Relaxed structures from a DFT study of Zn on Cu's site at the top of the slip by 1/6[11-2] on (111) in Cu (Fm-3m)

They can include metastable forms and reference structures, such as a clean host or a free molecule. Learned potentials proposed many of the starting structures, and made any amorphous part.

A guest at one site (Cu131Zn), relaxed in r2SCAN with the slip held:
132
Lattice="7.5852 -4.3793 0 0 8.7586 0 -0.5942 -0.343 22.775" pbc="T T T"
Cu 6.321 -3.65 0.995
Cu 2.529 -1.46 0.994
Cu 5.057 -1.46 0.995
Cu 1.264 0.73 0.994
Cu 3.793 0.73 0.994
Cu 6.321 0.73 0.995
Cu 0 2.92 0.994
Cu 2.528 2.92 0.994
Cu 5.057 2.919 0.994
Cu 1.264 5.109 0.995
Cu 3.792 5.109 0.995
Cu 0 7.299 0.995
Cu 5.057 -2.92 3.059
Cu 1.264 -0.73 3.058
Cu 3.793 -0.73 3.059
Cu 6.322 -0.73 3.059
Cu 0 1.459 3.058
Cu 2.528 1.46 3.057
Cu 5.057 1.459 3.058
Cu 1.265 3.65 3.059
Cu 3.792 3.65 3.058
Cu 6.32 3.649 3.059
Cu 0 5.839 3.059
Cu 2.528 5.84 3.059
Cu 3.793 -2.188 5.124
Cu 6.322 -2.191 5.123
Cu -0.003 -0.002 5.12
Cu 2.528 0 5.121
Cu 5.06 -0.002 5.121
Cu 1.264 2.189 5.121
Cu 3.792 2.189 5.121
Cu 6.32 2.188 5.124
Cu 0.001 4.379 5.124
Cu 2.529 4.383 5.121
Cu 5.055 4.379 5.124
Cu 1.264 6.57 5.123
Cu 6.318 -3.651 7.188
Cu 2.529 -1.46 7.188
Cu 5.059 -1.461 7.189
Cu 1.256 0.725 7.179
Cu 3.8 0.726 7.179
Cu 6.324 0.728 7.189
Cu 0 2.92 7.188
Cu 2.529 2.928 7.179
Cu 5.057 2.92 7.189
Cu 1.264 5.112 7.189
Cu 3.792 5.112 7.189
Cu -0.003 7.297 7.188
Cu 5.056 -2.919 9.258
Cu 1.256 -0.743 9.257
Cu 3.798 -0.74 9.259
Cu 6.321 -0.729 9.258
Cu -0.015 1.459 9.257
Zn 2.527 1.459 9.262
Cu 5.071 1.461 9.259
Cu 6.322 3.65 9.257
Cu 1.259 3.659 9.259
Cu 3.801 3.662 9.259
Cu 0.001 5.838 9.258
Cu 2.529 5.838 9.258
Cu 4.463 -1.805 11.384
Cu 6.989 -1.802 11.383
Cu 0.668 0.385 11.385
Cu 3.204 0.38 11.397
Cu 5.729 0.386 11.384
Cu 1.931 2.585 11.397
Cu 4.465 2.578 11.387
Cu 6.99 2.577 11.381
Cu 0.668 4.768 11.384
Cu 3.199 4.768 11.384
Cu 5.726 4.765 11.381
Cu 1.934 6.954 11.383
Cu 6.991 -3.262 13.449
Cu 0.67 7.685 13.449
Cu 3.198 -1.076 13.453
Cu 5.725 -1.072 13.45
Cu 1.934 1.117 13.454
Cu 4.464 1.118 13.453
Cu 6.991 1.118 13.45
Cu 0.667 3.307 13.453
Cu 3.2 3.307 13.453
Cu 5.728 3.307 13.451
Cu 1.934 5.494 13.45
Cu 4.464 5.495 13.45
Cu 5.727 -2.533 15.514
Cu 1.934 -0.344 15.515
Cu 4.462 -0.343 15.514
Cu 6.99 -0.342 15.514
Cu 0.67 1.847 15.515
Cu 3.199 1.847 15.516
Cu 5.727 1.847 15.514
Cu 1.934 4.036 15.514
Cu 4.463 4.036 15.514
Cu 6.992 4.037 15.513
Cu 0.67 6.226 15.514
Cu 3.199 6.225 15.514
Cu 4.462 -1.803 17.578
Cu 6.991 -1.803 17.578
Cu 0.67 0.387 17.578
Cu 3.198 0.387 17.579
Cu 5.726 0.387 17.578
Cu 1.934 2.576 17.579
Cu 4.463 2.577 17.578
Cu 6.991 2.577 17.578
Cu 0.67 4.766 17.578
Cu 3.198 4.766 17.578
Cu 5.727 4.766 17.578
Cu 1.934 6.956 17.578
Cu 6.991 -3.263 19.642
Cu 3.198 -1.073 19.642
Cu 5.727 -1.073 19.642
Cu 1.934 1.117 19.642
Cu 4.463 1.117 19.642
Cu 6.991 1.117 19.641
Cu 0.67 3.306 19.642
Cu 3.199 3.306 19.642
Cu 5.727 3.306 19.642
Cu 1.934 5.496 19.642
Cu 4.463 5.496 19.641
Cu 0.67 7.686 19.642
Cu 5.727 -2.533 21.706
Cu 1.934 -0.343 21.706
Cu 4.463 -0.343 21.706
Cu 6.991 -0.343 21.706
Cu 0.67 1.846 21.706
Cu 3.198 1.847 21.706
Cu 5.727 1.847 21.706
Cu 1.934 4.036 21.706
Cu 4.463 4.036 21.706
Cu 6.991 4.036 21.705
Cu 0.67 6.226 21.706
Cu 3.198 6.226 21.706

A guest at one site (Cu131Zn), relaxed in r2SCAN with the slip held:
132
Lattice="7.5852 -4.3793 0 0 8.7586 0 -0.5942 -0.343 22.775" pbc="T T T"
Cu 6.321 -3.65 0.993
Cu 2.529 -1.46 0.993
Cu 5.058 -1.46 0.993
Cu 1.264 0.73 0.991
Cu 3.793 0.729 0.993
Cu 6.321 0.73 0.994
Cu 0 2.92 0.993
Cu 2.528 2.92 0.993
Cu 5.056 2.919 0.993
Cu 1.264 5.111 0.993
Cu 3.793 5.109 0.994
Cu 0 7.299 0.993
Cu 5.058 -2.921 3.059
Cu 1.264 -0.73 3.055
Cu 3.796 -0.732 3.055
Cu 6.322 -0.73 3.059
Cu 0 1.46 3.055
Cu 2.528 1.46 3.055
Cu 5.056 1.459 3.058
Cu 3.791 3.649 3.058
Cu 6.318 3.648 3.055
Cu 1.264 3.653 3.055
Cu -0.001 5.84 3.059
Cu 2.529 5.84 3.059
Cu 3.795 -2.191 5.124
Cu 6.321 -2.19 5.123
Cu -0.007 -0.004 5.113
Cu 2.536 -0.004 5.114
Cu 5.059 -0.002 5.124
Cu 1.264 2.198 5.114
Cu 3.792 2.19 5.123
Cu 6.318 2.188 5.124
Cu 0 4.382 5.124
Cu 2.528 4.382 5.124
Cu 5.054 4.377 5.124
Cu 1.264 6.569 5.123
Cu 6.308 -3.65 7.192
Cu 2.535 -1.471 7.192
Cu 5.057 -1.46 7.192
Zn 1.265 0.73 7.195
Cu 3.806 0.73 7.192
Cu 6.321 0.73 7.192
Cu -0.007 2.931 7.192
Cu 2.535 2.931 7.192
Cu 5.057 2.92 7.192
Cu 1.264 5.109 7.192
Cu 3.793 5.109 7.192
Cu -0.007 7.287 7.192
Cu 5.054 -2.918 9.261
Cu 1.263 -0.739 9.274
Cu 3.792 -0.729 9.263
Cu 6.318 -0.729 9.262
Cu -0.008 1.463 9.274
Cu 2.537 1.465 9.274
Cu 5.06 1.462 9.261
Cu 1.264 3.649 9.263
Cu 6.321 3.649 9.262
Cu 3.796 3.651 9.261
Cu 0 5.836 9.261
Cu 2.528 5.836 9.262
Cu 4.463 -1.803 11.384
Cu 6.989 -1.8 11.388
Cu 0.671 0.387 11.389
Cu 3.198 0.385 11.387
Cu 5.726 0.388 11.383
Cu 1.933 2.577 11.387
Cu 4.462 2.576 11.384
Cu 6.992 2.576 11.383
Cu 0.67 4.766 11.384
Cu 3.199 4.765 11.383
Cu 5.727 4.767 11.383
Cu 1.936 6.953 11.388
Cu 4.463 1.117 13.45
Cu 6.991 1.117 13.449
Cu 3.199 3.306 13.45
Cu 5.727 3.307 13.448
Cu 4.463 5.496 13.449
Cu 6.991 -3.262 13.45
Cu 3.198 -1.073 13.451
Cu 5.726 -1.072 13.45
Cu 1.935 1.117 13.452
Cu 0.67 3.307 13.451
Cu 1.935 5.495 13.45
Cu 0.67 7.685 13.45
Cu 5.727 -2.532 15.513
Cu 1.934 -0.343 15.513
Cu 4.462 -0.343 15.513
Cu 6.991 -0.343 15.513
Cu 0.67 1.847 15.513
Cu 3.199 1.847 15.513
Cu 5.727 1.847 15.512
Cu 1.934 4.036 15.513
Cu 4.463 4.036 15.512
Cu 6.991 4.036 15.513
Cu 0.67 6.226 15.513
Cu 3.198 6.226 15.513
Cu 4.463 -1.803 17.577
Cu 6.991 -1.803 17.577
Cu 0.67 0.387 17.576
Cu 3.198 0.387 17.577
Cu 5.727 0.387 17.576
Cu 1.934 2.576 17.577
Cu 4.463 2.577 17.577
Cu 6.991 2.576 17.576
Cu 0.67 4.766 17.577
Cu 3.198 4.766 17.576
Cu 5.727 4.766 17.576
Cu 1.934 6.956 17.577
Cu 6.991 -3.263 19.64
Cu 3.198 -1.073 19.64
Cu 5.727 -1.073 19.64
Cu 1.934 1.117 19.64
Cu 4.463 1.117 19.64
Cu 6.991 1.117 19.64
Cu 0.67 3.306 19.64
Cu 3.198 3.306 19.64
Cu 5.727 3.306 19.64
Cu 1.934 5.496 19.64
Cu 4.463 5.496 19.64
Cu 0.67 7.686 19.64
Cu 5.727 -2.533 21.704
Cu 1.934 -0.343 21.704
Cu 4.463 -0.343 21.704
Cu 6.991 -0.343 21.704
Cu 0.67 1.847 21.704
Cu 3.198 1.847 21.704
Cu 5.726 1.847 21.704
Cu 1.934 4.036 21.704
Cu 4.463 4.036 21.704
Cu 6.991 4.036 21.704
Cu 0.67 6.226 21.704
Cu 3.199 6.226 21.704

A guest at one site (Cu131Zn), relaxed in r2SCAN with the slip held:
132
Lattice="7.5852 -4.3793 0 0 8.7586 0 -0.5942 -0.343 22.775" pbc="T T T"
Cu 6.321 -3.65 0.989
Cu 2.531 -1.461 0.99
Cu 5.058 -1.46 0.993
Cu 1.264 0.73 0.989
Cu 3.792 0.729 0.993
Cu 6.32 0.731 0.993
Cu 0 2.923 0.99
Cu 2.527 2.919 0.993
Cu 5.054 2.918 0.99
Cu 1.265 5.11 0.993
Cu 3.793 5.108 0.993
Cu 0 7.299 0.989
Cu 1.271 -0.734 3.047
Cu 0 1.468 3.047
Cu 6.314 3.645 3.047
Cu 5.057 -2.92 3.058
Cu 3.795 -0.732 3.059
Cu 6.321 -0.727 3.059
Cu 2.528 1.46 3.058
Cu 5.054 1.459 3.059
Cu 3.79 3.648 3.059
Cu 1.264 3.652 3.059
Cu 0 5.839 3.058
Cu 2.531 5.838 3.059
Cu 3.793 -2.19 5.127
Cu 6.314 -2.178 5.128
Zn 0 0 5.128
Cu 2.541 0 5.128
Cu 5.057 0 5.127
Cu 1.271 2.201 5.128
Cu 3.793 2.19 5.128
Cu 6.314 2.178 5.127
Cu 0 4.379 5.127
Cu 2.528 4.379 5.127
Cu 5.044 4.379 5.127
Cu 1.271 6.558 5.128
Cu 6.314 -3.645 7.207
Cu 2.528 -1.46 7.197
Cu 5.054 -1.458 7.195
Cu 1.272 0.734 7.207
Cu 3.795 0.732 7.196
Cu 6.321 0.727 7.195
Cu 0 2.919 7.197
Cu 2.531 2.921 7.196
Cu 5.057 2.92 7.197
Cu 1.264 5.106 7.195
Cu 3.79 5.111 7.195
Cu 0 7.29 7.207
Cu 5.054 -2.918 9.266
Cu 1.264 -0.73 9.266
Cu 3.792 -0.729 9.262
Cu 6.32 -0.731 9.262
Cu 0 1.46 9.266
Cu 2.532 1.462 9.266
Cu 5.058 1.46 9.262
Cu 1.265 3.648 9.262
Cu 6.321 3.65 9.266
Cu 3.793 3.651 9.262
Cu 0 5.836 9.266
Cu 2.527 5.839 9.262
Cu 4.462 -1.802 11.384
Cu 6.99 -1.803 11.384
Cu 0.671 0.387 11.386
Cu 3.198 0.387 11.384
Cu 5.727 0.387 11.383
Cu 1.934 2.577 11.384
Cu 4.463 2.577 11.383
Cu 6.991 2.576 11.385
Cu 0.671 4.765 11.384
Cu 3.199 4.766 11.383
Cu 5.727 4.767 11.385
Cu 1.934 6.955 11.384
Cu 6.991 -3.262 13.449
Cu 3.198 -1.073 13.449
Cu 5.727 -1.073 13.449
Cu 1.935 1.117 13.449
Cu 4.463 1.117 13.448
Cu 6.991 1.116 13.449
Cu 0.67 3.306 13.449
Cu 3.199 3.306 13.448
Cu 5.727 3.306 13.449
Cu 1.934 5.496 13.449
Cu 4.462 5.496 13.449
Cu 0.67 7.686 13.449
Cu 5.727 -2.533 15.512
Cu 1.934 -0.343 15.512
Cu 4.463 -0.343 15.511
Cu 6.991 -0.343 15.512
Cu 0.67 1.847 15.512
Cu 3.199 1.847 15.512
Cu 5.727 1.846 15.511
Cu 1.934 4.036 15.511
Cu 4.463 4.036 15.511
Cu 6.991 4.036 15.511
Cu 0.67 6.226 15.512
Cu 3.198 6.226 15.512
Cu 4.463 -1.803 17.575
Cu 6.991 -1.803 17.575
Cu 0.67 0.387 17.575
Cu 3.198 0.387 17.575
Cu 5.727 0.387 17.575
Cu 1.934 2.577 17.575
Cu 4.463 2.576 17.575
Cu 6.991 2.577 17.575
Cu 0.67 4.766 17.575
Cu 3.198 4.766 17.575
Cu 5.727 4.766 17.575
Cu 1.934 6.956 17.575
Cu 6.991 -3.262 19.638
Cu 3.199 -1.073 19.639
Cu 5.727 -1.073 19.639
Cu 1.934 1.117 19.638
Cu 4.462 1.117 19.639
Cu 6.991 1.117 19.638
Cu 0.67 3.307 19.639
Cu 3.198 3.306 19.639
Cu 5.726 3.306 19.638
Cu 1.934 5.496 19.639
Cu 4.463 5.496 19.638
Cu 0.67 7.686 19.638
Cu 5.727 -2.532 21.702
Cu 1.934 -0.343 21.702
Cu 4.463 -0.343 21.703
Cu 6.991 -0.342 21.703
Cu 0.67 1.847 21.702
Cu 3.197 1.846 21.703
Cu 5.726 1.847 21.702
Cu 1.934 4.036 21.703
Cu 4.462 4.036 21.702
Cu 6.991 4.036 21.7
Cu 0.67 6.226 21.702
Cu 3.2 6.225 21.703

A guest at one site (Cu131Zn), relaxed in r2SCAN with the slip held:
132
Lattice="7.5852 -4.3793 0 0 8.7586 0 -0.5942 -0.343 22.775" pbc="T T T"
Cu 6.308 -3.649 0.997
Cu 2.535 -1.471 0.997
Cu 5.057 -1.46 0.997
Zn 1.264 0.73 0.997
Cu 3.806 0.73 0.997
Cu 6.321 0.73 0.997
Cu -0.007 2.931 0.997
Cu 2.535 2.931 0.997
Cu 5.057 2.92 0.997
Cu 1.264 5.109 0.997
Cu 3.793 5.109 0.997
Cu -0.007 7.288 0.997
Cu 5.054 -2.918 3.066
Cu 1.264 -0.738 3.077
Cu 3.792 -0.73 3.067
Cu 6.318 -0.729 3.066
Cu -0.007 1.464 3.077
Cu 2.536 1.464 3.077
Cu 5.059 1.462 3.066
Cu 1.264 3.649 3.067
Cu 6.321 3.65 3.067
Cu 3.795 3.651 3.066
Cu 0 5.836 3.066
Cu 2.528 5.836 3.066
Cu 3.791 -2.19 5.131
Cu 6.318 -2.188 5.135
Cu 0 0 5.135
Cu 2.528 0 5.135
Cu 5.056 0.001 5.131
Cu 1.264 2.19 5.135
Cu 3.796 2.191 5.135
Cu 6.322 2.19 5.131
Cu -0.001 4.378 5.131
Cu 2.529 4.378 5.131
Cu 5.058 4.381 5.131
Cu 1.264 6.565 5.135
Cu 6.321 -3.649 7.196
Cu 2.528 -1.46 7.196
Cu 5.055 -1.459 7.196
Cu 1.264 0.73 7.198
Cu 3.793 0.73 7.197
Cu 6.321 0.73 7.196
Cu -0.001 2.919 7.196
Cu 2.529 2.92 7.197
Cu 5.058 2.92 7.196
Cu 1.264 5.108 7.196
Cu 3.793 5.109 7.196
Cu 0 7.299 7.196
Cu 5.057 -2.919 9.261
Cu 1.264 -0.73 9.261
Cu 3.792 -0.73 9.261
Cu 6.321 -0.73 9.26
Cu 0 1.46 9.261
Cu 2.529 1.46 9.261
Cu 5.057 1.46 9.261
Cu 1.264 3.649 9.261
Cu 3.793 3.649 9.261
Cu 6.321 3.65 9.261
Cu 0 5.839 9.261
Cu 2.528 5.839 9.26
Cu 4.463 -1.803 11.381
Cu 6.991 -1.803 11.381
Cu 0.67 0.387 11.381
Cu 3.199 0.387 11.381
Cu 5.727 0.387 11.38
Cu 1.934 2.577 11.381
Cu 4.463 2.577 11.381
Cu 6.991 2.576 11.381
Cu 0.67 4.766 11.381
Cu 3.198 4.766 11.38
Cu 5.727 4.766 11.381
Cu 1.934 6.956 11.381
Cu 6.991 -3.263 13.445
Cu 3.198 -1.073 13.445
Cu 5.727 -1.073 13.445
Cu 1.934 1.117 13.445
Cu 4.463 1.117 13.445
Cu 6.991 1.117 13.446
Cu 0.67 3.306 13.445
Cu 3.198 3.306 13.445
Cu 5.727 3.306 13.445
Cu 1.934 5.496 13.445
Cu 4.463 5.496 13.446
Cu 0.67 7.686 13.445
Cu 5.727 -2.533 15.508
Cu 1.934 -0.343 15.508
Cu 4.463 -0.343 15.508
Cu 6.991 -0.343 15.508
Cu 0.67 1.847 15.508
Cu 3.198 1.847 15.508
Cu 5.726 1.847 15.508
Cu 1.934 4.036 15.508
Cu 4.463 4.036 15.508
Cu 6.991 4.036 15.508
Cu 0.67 6.226 15.508
Cu 3.199 6.226 15.508
Cu 4.464 -1.803 17.572
Cu 6.991 -1.802 17.572
Cu 0.67 0.387 17.569
Cu 3.199 0.386 17.571
Cu 5.727 0.387 17.572
Cu 1.934 2.577 17.571
Cu 4.461 2.576 17.572
Cu 6.991 2.576 17.571
Cu 0.67 4.768 17.572
Cu 3.198 4.766 17.572
Cu 5.727 4.766 17.571
Cu 1.935 6.956 17.572
Cu 6.991 -3.263 19.633
Cu 3.202 -1.075 19.634
Cu 5.728 -1.073 19.637
Cu 1.934 1.117 19.633
Cu 4.462 1.115 19.637
Cu 6.99 1.118 19.637
Cu 0.67 3.31 19.634
Cu 3.197 3.306 19.637
Cu 5.724 3.305 19.634
Cu 1.935 5.497 19.637
Cu 4.463 5.495 19.637
Cu 0.67 7.686 19.633
Cu 5.727 -2.533 21.702
Cu 1.942 -0.347 21.692
Cu 4.465 -0.345 21.703
Cu 6.991 -0.34 21.703
Cu 3.198 1.846 21.702
Cu 5.724 1.845 21.703
Cu 0.67 1.855 21.692
Cu 1.934 4.039 21.703
Cu 4.46 4.034 21.703
Cu 6.984 4.032 21.692
Cu 0.67 6.226 21.702
Cu 3.201 6.225 21.703

A guest at one site (Cu131Zn), relaxed in r2SCAN with the slip held:
132
Lattice="7.5852 -4.3793 0 0 8.7586 0 -0.5942 -0.343 22.775" pbc="T T T"
Cu 6.324 -3.648 1.001
Cu 2.529 -1.463 1
Cu 5.057 -1.463 1
Cu 1.264 0.73 1.002
Cu 3.793 0.721 1.012
Cu 6.321 0.73 1.002
Cu -0.002 2.921 1
Cu 2.521 2.924 1.012
Cu 5.064 2.924 1.012
Cu 1.261 5.111 1
Cu 3.793 5.109 1.002
Cu 0.002 7.301 1.001
Cu 5.057 -2.921 3.066
Cu 1.266 -0.73 3.066
Cu 3.793 -0.733 3.069
Cu 6.319 -0.73 3.066
Cu 0.001 1.461 3.066
Cu 2.529 1.46 3.07
Cu 5.057 1.46 3.07
Cu 3.793 3.649 3.07
Cu 1.261 3.651 3.069
Cu 6.324 3.651 3.07
Cu -0.001 5.84 3.066
Cu 2.528 5.838 3.066
Cu 3.793 -2.191 5.131
Cu 6.321 -2.19 5.131
Cu 0.001 0.001 5.131
Cu 2.529 0 5.132
Cu 5.056 0 5.132
Cu 1.264 2.19 5.132
Cu 3.793 2.19 5.134
Cu 6.321 2.19 5.132
Cu -0.001 4.38 5.131
Cu 2.528 4.379 5.132
Cu 5.057 4.379 5.132
Cu 1.264 6.569 5.131
Cu 6.321 -3.65 7.194
Cu 2.529 -1.46 7.194
Cu 5.056 -1.46 7.194
Cu 1.264 0.73 7.195
Cu 3.793 0.73 7.195
Cu 6.321 0.73 7.195
Cu 0 2.92 7.194
Cu 2.528 2.92 7.195
Cu 5.057 2.92 7.195
Cu 1.264 5.109 7.194
Cu 3.793 5.109 7.195
Cu 0 7.299 7.194
Cu 5.057 -2.92 9.259
Cu 1.264 -0.73 9.259
Cu 3.793 -0.73 9.259
Cu 6.321 -0.73 9.259
Cu 0 1.46 9.259
Cu 2.528 1.46 9.259
Cu 5.057 1.46 9.259
Cu 1.264 3.649 9.259
Cu 3.793 3.649 9.259
Cu 6.321 3.649 9.259
Cu 0 5.839 9.259
Cu 2.528 5.839 9.259
Cu 4.463 -1.803 11.379
Cu 6.991 -1.803 11.379
Cu 0.67 0.387 11.379
Cu 3.198 0.387 11.379
Cu 5.727 0.387 11.379
Cu 1.934 2.576 11.379
Cu 4.463 2.577 11.379
Cu 6.991 2.576 11.379
Cu 0.67 4.766 11.379
Cu 3.198 4.766 11.379
Cu 5.727 4.766 11.379
Cu 1.934 6.956 11.379
Cu 6.991 -3.263 13.444
Cu 3.198 -1.073 13.443
Cu 5.727 -1.073 13.444
Cu 1.934 1.117 13.443
Cu 4.463 1.117 13.443
Cu 6.991 1.116 13.444
Cu 0.67 3.306 13.443
Cu 3.198 3.307 13.443
Cu 5.727 3.306 13.443
Cu 1.934 5.496 13.444
Cu 4.462 5.496 13.444
Cu 0.67 7.686 13.444
Cu 5.727 -2.533 15.507
Cu 1.934 -0.343 15.506
Cu 4.463 -0.343 15.506
Cu 6.992 -0.344 15.507
Cu 0.67 1.846 15.506
Cu 3.198 1.847 15.504
Cu 5.727 1.846 15.506
Cu 1.935 4.037 15.506
Cu 4.462 4.037 15.506
Cu 6.99 4.036 15.507
Cu 0.67 6.226 15.507
Cu 3.198 6.227 15.507
Cu 4.463 -1.802 17.572
Cu 6.992 -1.804 17.572
Cu 0.667 0.385 17.568
Cu 3.198 0.387 17.568
Cu 5.73 0.385 17.569
Cu 1.934 2.576 17.568
Cu 4.462 2.576 17.568
Cu 6.99 2.575 17.572
Cu 0.672 4.766 17.572
Cu 3.198 4.77 17.569
Cu 5.725 4.766 17.572
Cu 1.934 6.957 17.572
Cu 6.989 -3.264 19.638
Cu 3.198 -1.073 19.637
Cu 5.73 -1.074 19.638
Cu 1.927 1.113 19.626
Cu 4.47 1.113 19.626
Cu 6.993 1.115 19.638
Cu 0.67 3.306 19.637
Cu 3.198 3.315 19.626
Cu 5.727 3.306 19.637
Cu 1.934 5.499 19.638
Cu 4.462 5.499 19.638
Cu 0.667 7.684 19.638
Cu 5.727 -2.533 21.707
Cu 1.928 -0.354 21.707
Cu 4.469 -0.355 21.707
Cu 6.991 -0.343 21.707
Cu 0.657 1.847 21.707
Zn 3.198 1.847 21.707
Cu 5.74 1.847 21.707
Cu 1.928 4.048 21.707
Cu 4.469 4.048 21.707
Cu 6.991 4.036 21.707
Cu 0.67 6.226 21.707
Cu 3.198 6.226 21.707
